Relaxed structures from a DFT study of an O vacancy near the interface of Al2O3 on Si(001)

They can include metastable forms and reference structures, such as a clean host or a free molecule. Learned potentials proposed many of the starting structures, and made any amorphous part.

A reaction's end (Al54H5O92Si104, charge +1), relaxed in r2SCAN:
255
Lattice="10.8885 0 0 0 10.8885 0 0.0498 0.3116 31.9149" pbc="T T T"
O 1.441 4.215 0.049
O 4.015 7.064 0.124
Si 0.231 5.268 0.542
Si 5.997 10.404 0.507
Si 8.353 2.557 0.556
Si 5.093 5.899 0.555
Si 7.719 8.727 0.641
Si 10.675 0.417 0.688
Si 2.552 3.155 0.703
Si 3.035 8.226 0.748
Si 6.855 1.307 1.849
Si 1.371 6.928 1.823
Si 9.552 4.134 1.882
Si 6.792 6.943 1.853
Si 9.478 9.661 1.879
Si 1.417 1.514 1.961
Si 4.091 4.306 1.989
Si 4.311 9.647 2.02
Si 2.822 0.114 3.236
Si 5.495 2.799 3.153
Si 8.186 5.55 3.167
Si 0.012 8.276 3.175
Si 8.191 0.094 3.348
Si 10.877 2.814 3.324
Si 2.69 5.617 3.318
Si 5.531 8.229 3.387
Si 6.837 4.171 4.543
Si 1.398 9.629 4.55
Si 4.136 1.495 4.596
Si 1.365 4.201 4.643
Si 9.538 6.915 4.562
Si 9.549 1.453 4.682
Si 4.089 6.913 4.675
Si 6.87 9.6 4.71
Si 5.469 5.508 5.947
Si 0.049 0.074 5.963
Si 5.467 0.109 5.977
Si 2.748 2.824 5.963
Si 8.168 2.837 5.973
Si 10.886 5.562 5.965
Si 8.225 8.232 6.014
Si 2.724 8.286 5.976
Si 1.393 1.444 7.327
Si 6.824 1.461 7.343
Si 4.11 4.172 7.319
Si 9.537 4.189 7.327
Si 1.375 6.909 7.331
Si 6.825 6.865 7.33
Si 4.094 9.632 7.328
Si 9.587 9.611 7.339
Si 5.449 2.818 8.685
Si 10.893 2.801 8.672
Si 2.745 5.528 8.669
Si 8.185 5.524 8.701
Si 5.455 8.248 8.669
Si 0.031 8.258 8.703
Si 2.736 10.966 8.695
Si 8.205 10.972 8.677
Si 4.088 1.449 10.026
Si 1.368 4.166 10.021
Si 6.83 4.151 10.046
Si 4.104 6.88 10.041
Si 9.544 6.907 10.042
Si 6.84 9.598 10.024
Si 9.544 1.437 10.067
Si 1.38 9.604 10.071
Si 5.49 10.997 11.343
Si 2.693 2.772 11.374
Si 8.157 2.783 11.428
Si 5.503 5.535 11.389
Si 10.898 5.537 11.374
Si 2.721 8.21 11.408
Si 8.187 8.244 11.418
Si 10.897 10.951 11.436
Si 4.121 4.121 12.64
Si 4.132 9.623 12.636
Si 9.518 4.199 12.723
Si 1.341 1.439 12.8
Si 6.811 1.4 12.812
Si 1.341 6.853 12.792
Si 6.872 6.861 12.805
Si 9.53 9.591 12.813
Si 2.778 5.417 13.996
Si 5.486 8.317 14.009
Si 2.779 10.9 14.03
Si 5.389 2.792 14.087
Si 10.794 2.843 14.102
Si 8.229 5.484 14.22
Si 10.84 8.194 14.191
Si 8.18 10.947 14.216
Si 4.07 6.938 15.204
Si 1.435 4.073 15.389
Si 1.386 9.605 15.404
Si 4.061 1.398 15.45
Si 6.758 4.093 15.492
Si 9.436 1.55 15.585
Si 6.807 9.533 15.556
Si 9.564 6.815 15.709
Si 0.419 0.521 16.505
Si 5.591 5.817 16.524
Si 2.168 2.174 16.627
Si 2.618 8.048 16.642
Si 5.583 0.222 16.782
Si 0.501 5.677 16.779
Si 7.947 8.021 17.017
Si 7.783 2.61 17.055
O 1.526 6.916 17.192
O 6.764 6.775 17.42
O 6.747 1.255 17.586
H 4.816 5.327 17.693
O 3.576 8.553 17.813
H 0.132 0.19 17.931
H 4.844 10.603 17.952
O 0.444 4.92 18.234
O 2.268 2.274 18.294
O 8.447 8.749 18.384
O 8.033 3.196 18.522
Al 6.347 6.256 19.221
Al 1.166 3.572 19.335
Al 1.809 0.815 19.427
O 1.734 9.983 19.358
Al 7.033 1.05 19.456
Al 3.692 8.309 19.52
O 2.596 4.665 19.584
O 5.424 7.675 19.567
O 5.59 4.78 19.749
O 7.953 5.735 19.727
Al 1.161 6.038 19.706
O 8.692 0.527 19.804
O 0.445 1.967 19.805
Al 8.864 9.615 19.877
O 10.672 7.236 20.041
O 2.24 7.432 20.029
O 6.19 10.504 20.059
Al 7.43 3.888 20.199
O 6.444 2.333 20.421
Al 0.969 8.761 20.411
O 3.162 1.011 20.571
Al 4.046 4.536 20.557
O 0.366 4.676 20.603
Al 9.063 6.759 20.637
Al 9.844 1.631 20.716
O 10.344 9.706 20.78
Al 4.627 10.91 20.855
O 8.067 8.38 21.027
O 4.213 9.224 20.966
O 8.975 3.144 21.074
Al 6.012 8.525 21.092
O 4.241 3.176 21.659
O 6.161 6.826 21.857
O 3.495 5.607 21.967
Al 3.044 1.937 22.12
O 6.934 4.16 22.06
Al 10.465 4.687 22.142
O 9.068 5.831 22.147
O 10.564 0.978 22.186
Al 5.872 2.583 22.212
O 1.454 9.192 22.156
O 5.131 0.834 22.321
O 1.706 3.165 22.336
Al 10.76 10.062 22.587
Al 4.722 6.541 22.789
O 6.314 9.302 22.753
Al 8.39 3.226 22.909
Al 2.26 4.737 22.932
Al 8.213 8.585 22.944
O 7.414 1.771 22.961
O 0.796 5.737 23.025
Al 7.238 5.7 23.091
O 10.015 8.348 23.13
Al 6.742 11.044 23.168
O 2.177 0.951 23.286
O 10.162 3.353 23.297
Al 0.582 2.056 23.378
O 4.06 7.994 23.419
O 8.432 10.322 23.406
Al 2.5 8.793 23.475
O 5.546 5.607 24.002
Al 0.062 7.085 23.985
O 7.707 7.251 23.991
O 5.321 2.791 24.065
O 8.041 4.448 24.251
O 3.024 4.226 24.422
Al 4.992 9.249 24.409
O 0.068 10.636 24.354
O 1.503 7.901 24.638
O 3.229 9.865 24.723
O 5.811 10.862 24.714
Al 4.776 4.283 24.763
Al 2.005 0.455 25.041
Al 9.303 10.489 24.958
Al 5.013 1.457 25.16
O 0.996 2.17 25.194
O 10.288 6.197 25.356
Al 8.899 5.111 25.6
O 3.36 1.615 25.673
Al 7.445 7.725 25.701
O 5.75 8.316 25.715
Al 2.307 3.209 25.835
O 8.627 9.069 25.792
O 8.649 0.666 26.228
Al 2.001 8.467 26.286
O 4.497 4.388 26.527
O 1.857 4.947 26.546
O 7.742 6.125 26.464
O 1.466 10.246 26.516
O 5.849 2.037 26.615
O 9.886 4.247 26.813
O 3.481 7.471 26.807
Al 0.293 5.758 26.938
Al 3.383 5.733 27.102
Al 7.365 1.387 27.164
O 0.802 7.531 27.232
Al 5.208 8.126 27.475
Al 8.256 9.761 27.451
Al 4.721 2.899 27.726
O 7.276 8.3 27.742
O 2.728 2.915 27.755
Al 0.435 10.856 27.826
Al 9.686 2.983 27.99
O 9.957 9.732 28.056
O 7.97 2.668 28.167
Al 7.628 6.591 28.206
O 7.063 10.913 28.223
O 10.649 1.535 28.347
O 5.67 6.555 28.301
O 4.691 9.45 28.411
O 9.451 6.882 28.56
Al 10.657 8.125 28.551
O 0.525 5.221 28.699
O 4.431 1.378 28.807
Al 1.915 4.197 28.923
O 3.32 5.293 28.88
Al 2.703 1.554 28.973
O 5.61 3.794 28.986
O 1.824 10.94 28.996
Al 5.461 10.783 29.138
O 7.968 5.224 29.317
Al 5.01 5.411 29.449
Al 7.296 3.633 29.54
Al 9.817 5.398 29.638
O 9.902 3.509 29.69
O 1.646 2.693 29.927
O 0.61 8.556 29.94
Al 10.848 2.075 30.199
Al 1.421 9.935 30.426
O 5.71 10.92 30.856
O 0.379 0.414 31.042
O 5.539 5.545 31.063
O 7.527 3.137 31.16
O 10.293 6.001 31.188
H 8.18 8.655 31.17
H 3.426 2.843 31.545
O 2.627 9.623 31.565
O 9.775 1.971 31.894

A reaction's end (Al54H5O92Si104, charge +1), relaxed in r2SCAN:
255
Lattice="10.8885 0 0 0 10.8885 0 0.0498 0.3116 31.9149" pbc="T T T"
O 1.455 4.234 0.015
O 4.041 7.072 0.104
Si 0.238 5.279 0.519
Si 5.112 5.905 0.549
Si 6.018 10.417 0.5
Si 8.361 2.563 0.561
Si 7.739 8.741 0.63
Si 10.682 0.415 0.693
Si 2.564 3.173 0.675
Si 3.06 8.231 0.736
Si 1.386 6.938 1.8
Si 6.815 6.953 1.836
Si 6.869 1.315 1.85
Si 1.437 1.526 1.938
Si 9.571 4.145 1.869
Si 9.489 9.668 1.883
Si 4.103 4.315 1.975
Si 4.332 9.657 2.006
Si 5.511 2.814 3.142
Si 2.843 0.13 3.216
Si 8.209 5.564 3.153
Si 0.035 8.287 3.162
Si 8.208 0.106 3.346
Si 0.012 2.825 3.307
Si 2.705 5.631 3.3
Si 5.555 8.24 3.371
Si 6.858 4.187 4.527
Si 9.562 6.928 4.545
Si 1.421 9.645 4.531
Si 4.154 1.509 4.58
Si 1.385 4.215 4.625
Si 9.573 1.469 4.668
Si 4.11 6.927 4.655
Si 6.889 9.611 4.698
Si 0.075 0.09 5.945
Si 2.77 2.842 5.944
Si 5.493 5.527 5.929
Si 0.021 5.578 5.947
Si 5.489 0.126 5.958
Si 8.194 2.856 5.956
Si 8.251 8.249 5.995
Si 2.75 8.304 5.956
Si 1.417 1.463 7.306
Si 6.847 1.479 7.321
Si 4.133 4.189 7.299
Si 9.563 4.208 7.308
Si 1.4 6.926 7.309
Si 6.851 6.887 7.309
Si 9.612 9.628 7.318
Si 4.12 9.651 7.307
Si 2.773 5.549 8.648
Si 5.486 8.272 8.647
Si 2.765 0.1 8.67
Si 8.23 0.103 8.653
Si 0.035 2.824 8.651
Si 5.475 2.836 8.662
Si 8.213 5.549 8.676
Si 0.058 8.277 8.679
Si 4.116 1.469 10.007
Si 9.568 1.463 10.036
Si 1.401 4.187 10.002
Si 6.854 4.178 10.012
Si 4.137 6.902 10.014
Si 9.575 6.926 10.02
Si 1.41 9.626 10.037
Si 6.867 9.624 10.006
Si 5.52 0.137 11.329
Si 2.732 2.798 11.359
Si 8.184 2.819 11.389
Si 0.044 5.559 11.354
Si 5.534 5.556 11.363
Si 2.758 8.237 11.371
Si 8.214 8.262 11.392
Si 0.039 10.978 11.392
Si 4.161 4.148 12.629
Si 4.162 9.641 12.613
Si 9.539 4.227 12.696
Si 1.363 1.462 12.764
Si 6.837 1.46 12.78
Si 1.394 6.877 12.754
Si 6.902 6.877 12.78
Si 9.567 9.619 12.764
Si 2.827 5.452 13.981
Si 5.51 8.322 13.981
Si 2.804 10.931 13.991
Si 5.439 2.848 14.1
Si 10.818 2.869 14.066
Si 10.889 8.221 14.128
Si 8.215 10.995 14.138
Si 8.263 5.509 14.205
Si 4.15 6.919 15.223
Si 1.459 4.102 15.348
Si 4.073 1.436 15.412
Si 1.426 9.615 15.358
Si 6.865 9.58 15.448
Si 9.465 1.564 15.542
Si 6.787 4.172 15.539
Si 9.62 6.868 15.643
Si 0.451 0.53 16.45
Si 2.168 2.203 16.585
Si 5.703 5.931 16.65
Si 2.655 8.047 16.586
Si 5.59 0.206 16.675
Si 0.525 5.707 16.734
Si 8.016 8.106 16.91
Si 7.791 2.585 17.011
O 1.563 6.926 17.165
O 6.869 6.957 17.269
O 6.735 1.241 17.484
H 4.934 5.423 17.802
O 3.575 8.581 17.777
H 4.851 10.55 17.824
H 0.177 0.228 17.892
O 0.441 4.951 18.199
O 8.572 8.879 18.236
O 2.183 2.311 18.263
O 7.995 2.962 18.59
Al 7.09 1.164 19.348
Al 1.072 3.572 19.308
Al 1.737 0.834 19.373
O 1.736 9.993 19.352
Al 3.652 8.349 19.471
O 5.426 7.714 19.575
O 2.496 4.646 19.674
Al 1.141 6.034 19.697
O 8.669 0.482 19.832
O 0.38 1.962 19.809
O 7.902 5.63 19.805
Al 8.978 9.585 19.78
O 5.466 4.752 19.879
O 6.117 10.62 19.887
Al 6.26 6.261 20.032
O 10.681 7.248 20.018
O 2.246 7.431 20.03
Al 7.431 3.812 20.233
O 6.376 2.309 20.436
Al 0.989 8.77 20.412
O 3.061 1.122 20.543
Al 3.934 4.513 20.64
O 0.222 4.685 20.556
Al 9.101 6.684 20.605
Al 9.812 1.575 20.745
Al 6.01 8.962 20.73
Al 4.56 11.087 20.739
O 8.138 8.312 20.849
O 4.178 9.388 20.814
O 10.385 9.734 20.784
O 8.94 3.081 21.12
O 4.159 3.183 21.764
O 6.192 6.661 21.794
O 3.464 5.66 22.038
O 6.92 4.106 22.102
Al 10.429 4.632 22.148
O 10.522 0.959 22.237
Al 2.949 1.935 22.151
Al 5.818 2.561 22.235
O 9.052 5.816 22.172
O 1.464 9.185 22.17
O 5.068 0.835 22.286
O 1.619 3.175 22.372
O 6.471 9.362 22.385
Al 10.756 10.043 22.613
Al 4.745 6.609 22.791
Al 8.168 8.605 22.789
O 7.355 1.72 22.982
Al 8.34 3.169 22.963
Al 2.231 4.738 22.974
O 0.754 5.706 23.01
Al 7.243 5.663 23.099
O 9.981 8.336 23.086
Al 6.689 10.984 23.126
O 2.126 0.924 23.327
O 10.101 3.335 23.345
Al 0.517 2.054 23.422
O 4.135 8.117 23.415
Al 2.476 8.763 23.493
O 8.363 10.267 23.506
Al 10.901 7.059 23.949
O 7.627 7.313 23.91
O 5.517 5.643 24.023
O 5.306 2.784 24.093
O 7.997 4.445 24.291
O 3.002 4.194 24.439
O 10.919 10.589 24.39
O 1.481 7.828 24.612
O 5.673 10.786 24.641
Al 4.797 9.236 24.699
Al 4.757 4.288 24.767
O 3.077 9.762 24.899
Al 9.246 10.493 25.021
Al 1.876 0.449 25.097
Al 4.962 1.436 25.151
O 0.949 2.168 25.227
O 10.251 6.193 25.345
Al 8.874 5.11 25.626
Al 7.422 7.734 25.612
O 3.309 1.568 25.678
O 5.747 8.309 25.834
Al 2.286 3.197 25.862
O 8.513 9.111 25.94
O 8.677 0.848 26.126
Al 1.966 8.479 26.268
O 4.476 4.355 26.534
O 1.848 4.949 26.548
O 7.728 6.191 26.45
O 5.81 1.971 26.611
O 1.347 10.24 26.559
O 9.855 4.249 26.828
O 3.453 7.47 26.813
Al 0.281 5.758 26.938
Al 7.369 1.373 27.125
Al 3.384 5.727 27.13
O 0.77 7.533 27.217
Al 5.205 8.089 27.596
Al 8.185 9.633 27.648
Al 4.7 2.863 27.727
O 2.691 2.896 27.758
Al 0.366 10.828 27.893
Al 9.647 2.953 27.978
O 7.177 8.267 28.026
O 7.93 2.653 28.163
Al 7.602 6.558 28.223
O 9.9 9.697 28.158
O 7.046 10.907 28.198
O 5.593 6.457 28.267
O 10.595 1.508 28.378
O 4.641 9.455 28.438
O 9.439 6.851 28.543
Al 10.658 8.084 28.579
O 0.511 5.216 28.697
O 4.393 1.36 28.809
Al 1.882 4.178 28.944
O 3.288 5.259 28.904
Al 2.666 1.536 28.978
O 5.583 3.746 29.001
O 1.793 10.923 29.008
Al 5.437 10.787 29.145
O 7.943 5.196 29.31
Al 7.274 3.604 29.547
Al 4.975 5.353 29.471
Al 9.8 5.372 29.63
O 9.879 3.498 29.675
O 1.612 2.672 29.933
O 0.641 8.518 29.947
Al 10.812 2.061 30.21
Al 1.419 9.916 30.441
O 5.739 10.941 30.847
O 0.359 0.387 31.045
O 5.552 5.534 31.06
O 7.529 3.13 31.166
O 10.282 5.996 31.169
H 8.208 8.68 31.158
H 3.438 2.875 31.508
O 2.654 9.632 31.552
O 9.782 1.971 31.89

A reaction's end (Al54H5O92Si104, charge +1), relaxed in r2SCAN:
255
Lattice="10.8885 0 0 0 10.8885 0 0.0498 0.3116 31.9149" pbc="T T T"
O 1.447 4.23 0.026
O 4.015 7.065 0.116
Si 0.23 5.276 0.533
Si 5.992 10.41 0.494
Si 8.348 2.558 0.555
Si 5.091 5.9 0.551
Si 7.716 8.737 0.636
Si 10.672 0.416 0.694
Si 2.551 3.168 0.696
Si 3.034 8.229 0.738
Si 6.846 1.313 1.845
Si 1.366 6.938 1.817
Si 6.79 6.952 1.846
Si 9.55 4.143 1.873
Si 9.469 9.667 1.884
Si 1.415 1.527 1.955
Si 4.085 4.317 1.991
Si 4.305 9.658 2.008
Si 2.821 0.129 3.229
Si 5.491 2.809 3.153
Si 8.187 5.563 3.16
Si 0.009 8.286 3.175
Si 8.182 0.106 3.349
Si 10.875 2.828 3.318
Si 2.685 5.631 3.317
Si 5.528 8.243 3.379
Si 6.834 4.188 4.537
Si 1.394 9.647 4.545
Si 4.13 1.508 4.597
Si 1.358 4.217 4.643
Si 9.534 6.928 4.562
Si 9.544 1.471 4.675
Si 4.085 6.932 4.67
Si 6.861 9.614 4.712
Si 5.467 5.528 5.94
Si 0.045 0.095 5.956
Si 5.461 0.126 5.984
Si 2.743 2.842 5.963
Si 8.167 2.858 5.968
Si 10.882 5.58 5.968
Si 8.221 8.25 6.014
Si 2.722 8.307 5.972
Si 1.384 1.465 7.326
Si 6.823 1.488 7.339
Si 4.107 4.194 7.314
Si 9.53 4.208 7.33
Si 1.372 6.934 7.329
Si 6.817 6.885 7.33
Si 4.083 9.649 7.336
Si 9.582 9.636 7.334
Si 2.723 0.102 8.7
Si 8.203 0.112 8.674
Si 5.449 2.845 8.682
Si 10.887 2.824 8.675
Si 8.176 5.546 8.702
Si 2.748 5.557 8.665
Si 0.03 8.29 8.698
Si 5.449 8.265 8.676
Si 4.09 1.474 10.017
Si 1.37 4.196 10.01
Si 9.536 6.942 10.027
Si 6.831 9.633 10.017
Si 9.537 1.463 10.075
Si 6.818 4.181 10.056
Si 4.098 6.899 10.057
Si 1.365 9.634 10.085
Si 5.478 0.132 11.345
Si 10.902 5.58 11.349
Si 2.704 2.805 11.358
Si 8.14 2.805 11.433
Si 5.497 5.559 11.422
Si 2.724 8.248 11.417
Si 8.181 8.284 11.403
Si 10.88 10.981 11.461
Si 4.118 4.123 12.671
Si 9.516 4.248 12.68
Si 4.133 9.652 12.663
Si 6.791 1.418 12.822
Si 1.371 1.473 12.782
Si 1.336 6.891 12.783
Si 6.865 6.934 12.807
Si 9.489 9.618 12.835
Si 10.826 2.905 14.025
Si 2.773 5.458 13.99
Si 5.359 2.759 14.135
Si 5.502 8.384 14.068
Si 2.799 10.951 14.056
Si 8.251 5.563 14.171
Si 10.835 8.232 14.187
Si 8.098 10.939 14.253
Si 4.058 6.981 15.205
Si 9.466 1.587 15.434
Si 1.415 4.134 15.371
Si 6.756 4.187 15.39
Si 1.375 9.654 15.393
Si 4.084 1.344 15.578
Si 9.554 6.875 15.707
Si 6.68 9.635 15.724
Si 0.404 0.591 16.455
Si 5.588 5.847 16.504
Si 2.156 2.229 16.575
Si 2.618 8.117 16.635
Si 7.873 2.707 16.806
Si 0.502 5.747 16.773
Si 7.933 8.074 17.029
Si 5.456 0.246 17.241
O 1.534 6.98 17.187
O 6.851 1.387 17.408
O 6.775 6.771 17.412
H 4.864 5.311 17.692
O 3.586 8.637 17.803
H 0.065 0.32 17.883
O 2.215 2.333 18.249
O 0.464 4.99 18.23
O 8.191 3.144 18.373
O 8.443 8.699 18.436
Al 7.488 1.629 19.086
Al 6.37 6.217 19.163
Al 1.695 0.857 19.328
Al 1.169 3.625 19.287
O 1.555 10.038 19.303
Al 3.746 8.277 19.483
O 2.62 4.692 19.576
O 5.429 7.588 19.604
O 8.796 0.649 19.702
O 7.968 5.696 19.733
Al 1.189 6.075 19.726
O 0.429 2.055 19.791
O 5.627 4.755 19.784
Al 8.658 9.662 19.935
O 2.259 7.489 20.027
O 10.698 7.235 20.07
O 6.564 2.352 20.326
Al 7.415 4.012 20.339
O 6.836 10.055 20.261
Al 0.882 8.801 20.378
O 3.01 1.04 20.533
Al 4.526 11.034 20.502
Al 4.055 4.502 20.555
O 0.382 4.7 20.597
Al 9.884 1.669 20.726
Al 9.101 6.719 20.669
O 4.33 9.347 20.773
O 10.198 9.69 20.814
H 6.77 10.849 20.812
O 8.995 3.188 21.106
O 8.113 8.183 21.13
Al 6.071 8.457 21.128
O 4.236 3.065 21.584
O 5.39 0.7 21.949
O 6.135 6.752 21.904
O 3.486 5.522 21.989
Al 2.899 1.969 22.053
Al 5.886 2.494 22.144
O 6.893 4.113 22.112
Al 10.456 4.601 22.13
O 1.41 9.228 22.125
O 10.589 0.98 22.169
O 9.057 5.744 22.163
O 1.617 3.174 22.344
Al 10.689 10.051 22.568
Al 4.685 6.496 22.808
O 6.313 9.199 22.827
O 7.421 1.732 22.971
Al 8.374 3.198 22.977
Al 2.216 4.718 22.956
O 0.761 5.694 23.043
Al 8.243 8.493 22.965
Al 7.203 5.671 23.135
Al 6.761 10.975 23.128
O 10.031 8.315 23.186
O 2.212 0.972 23.308
O 4.007 7.993 23.311
O 8.454 10.274 23.348
Al 0.541 2 23.443
O 10.134 3.304 23.355
Al 2.448 8.796 23.444
O 5.25 2.704 23.984
O 5.501 5.572 24.04
Al 0.054 7.039 24.004
O 7.722 7.183 24.031
O 7.995 4.407 24.298
Al 4.987 9.203 24.337
O 0.04 10.68 24.329
O 2.995 4.162 24.416
O 1.5 7.87 24.623
O 5.745 10.855 24.608
Al 4.746 4.204 24.734
O 3.211 9.831 24.706
Al 9.282 10.485 24.935
Al 2.028 0.438 25.058
Al 4.992 1.425 25.154
O 0.995 2.133 25.236
O 10.271 6.173 25.377
Al 8.88 5.093 25.621
O 3.36 1.587 25.721
Al 7.421 7.705 25.717
O 5.722 8.299 25.686
O 8.585 9.076 25.766
Al 2.294 3.19 25.865
O 8.63 0.678 26.187
Al 1.995 8.444 26.269
O 4.47 4.336 26.505
O 1.845 4.937 26.526
O 7.721 6.101 26.48
O 1.452 10.221 26.502
O 5.85 2.026 26.583
O 9.877 4.227 26.824
O 3.47 7.441 26.793
Al 0.286 5.737 26.945
Al 3.372 5.702 27.092
Al 7.363 1.384 27.151
O 0.795 7.515 27.223
Al 8.238 9.744 27.436
Al 5.177 8.105 27.451
Al 4.71 2.874 27.713
O 7.262 8.281 27.715
O 2.701 2.91 27.772
Al 0.425 10.84 27.816
Al 9.677 2.965 27.999
O 9.941 9.716 28.026
O 7.959 2.654 28.169
Al 7.612 6.576 28.211
O 7.052 10.901 28.196
O 5.654 6.543 28.293
O 10.63 1.512 28.353
O 4.682 9.438 28.387
Al 10.644 8.113 28.537
O 9.438 6.869 28.554
O 0.523 5.21 28.703
O 4.419 1.361 28.787
O 3.31 5.278 28.875
Al 2.691 1.541 28.977
O 5.598 3.78 28.972
Al 1.905 4.185 28.963
O 1.812 10.927 28.986
Al 5.451 10.767 29.123
O 7.955 5.212 29.323
Al 4.999 5.398 29.445
Al 7.28 3.622 29.54
Al 9.808 5.388 29.639
O 9.898 3.499 29.692
O 1.636 2.671 29.945
O 0.588 8.557 29.925
Al 10.833 2.058 30.208
Al 1.407 9.927 30.421
O 5.709 10.916 30.838
O 0.369 0.401 31.046
O 5.528 5.536 31.058
O 7.522 3.127 31.156
O 10.288 6.005 31.179
H 8.183 8.667 31.165
H 3.433 2.862 31.54
O 2.63 9.613 31.54
O 9.77 1.966 31.893
